Relaxed structures: R-3m MgAl2Se4(0001) on R-3m NaErS2(0001)

2 cells of MgAl2Se4(0001) on 2 of NaErS2(0001), with [1-210] along [11-20]; the film is strained by +1.0% and +1.0% in the plane and −0.2% along its normal. The learned potential PET-MAD placed the film on the substrate, for up to three pairs of terminations. DFT then relaxed up to 6 Å on each side of the interface, with the rest of the substrate held and the rest of the film rigid, and the same atoms of each slab alone.

The interface (8 Al, 6 Er, 4 Mg, 6 Na, 12 S and 16 Se atoms), relaxed in r2SCAN+rVV10:
52
Lattice="-1.957 3.3896 0 -5.871 -3.3896 0 0 0 57.6" pbc="T T F"
Na -3.941 -0.015 6.98
S -1.964 -1.134 8.346
S -5.87 -1.127 8.4
Er -3.937 -2.271 9.93
Er -1.943 1.136 9.881
S -3.897 0.012 11.432
S -0.02 -0.01 11.437
Na -5.871 -1.13 13.215
Na -1.957 -1.13 13.215
S -3.914 -2.26 14.991
S -1.957 1.13 14.991
Er -3.914 0 16.488
Er 0 0 16.488
S -5.871 -1.13 17.985
S -1.957 -1.13 17.985
Na -3.914 -2.26 19.761
Na -1.957 1.13 19.761
S -5.859 -3.382 21.549
S -3.925 -0.006 21.559
Er -1.936 -1.117 23.04
Er -5.893 -1.142 23.065
S -1.95 1.135 24.542
S -3.922 -2.263 24.565
Na -3.894 0.013 25.915
Se -5.884 -1.131 28.232
Se -1.988 -1.141 28.266
Al -3.955 -2.276 29.308
Al -1.958 1.136 29.275
Se -3.933 -2.264 31.595
Se -1.973 1.128 31.565
Mg -5.888 -1.133 33.003
Mg -1.975 -1.133 33.003
Se -3.929 -0.004 34.427
Se -0.015 -0.004 34.427
Al -3.936 -0.001 36.717
Al -0.022 -0.001 36.717
Se -5.893 -1.129 37.751
Se -1.979 -1.129 37.751
Se -3.931 -0.004 41.082
Se -0.017 -0.004 41.082
Al -5.887 -1.133 42.117
Al -1.973 -1.133 42.117
Se -5.89 -1.131 44.405
Se -1.976 -1.131 44.405
Mg -3.932 -0.003 45.83
Mg -0.018 -0.003 45.83
Se -3.928 -2.264 47.25
Se -1.971 1.125 47.25
Al -3.928 -2.264 49.538
Al -1.971 1.126 49.538
Se -3.928 -0.003 50.579
Se -0.014 -0.003 50.579

The strained slab of R-3m MgAl2Se4(0001) alone (8 Al, 4 Mg and 16 Se atoms), relaxed in r2SCAN+rVV10:
28
Lattice="-1.957 3.3896 0 -5.871 -3.3896 0 0 0 35.84" pbc="T T F"
Se -5.896 -1.137 6.759
Se -1.98 -1.137 6.76
Al -3.937 -2.267 7.799
Al -1.98 1.122 7.8
Se -3.937 -2.267 10.086
Se -1.979 1.123 10.087
Mg -5.893 -1.134 11.506
Mg -1.979 -1.134 11.506
Se -3.933 -0.004 12.93
Se -0.019 -0.004 12.93
Al -3.94 -0.002 15.219
Al -0.026 -0.002 15.219
Se -5.897 -1.13 16.253
Se -1.983 -1.13 16.253
Se -3.935 -0.005 19.585
Se -0.021 -0.005 19.585
Al -5.892 -1.134 20.619
Al -1.978 -1.134 20.619
Se -5.894 -1.132 22.908
Se -1.98 -1.132 22.908
Mg -3.936 -0.004 24.332
Mg -0.022 -0.004 24.332
Se -3.933 -2.265 25.752
Se -1.976 1.125 25.752
Al -3.932 -2.265 28.04
Al -1.975 1.125 28.04
Se -3.932 -0.004 29.081
Se -0.019 -0.004 29.081
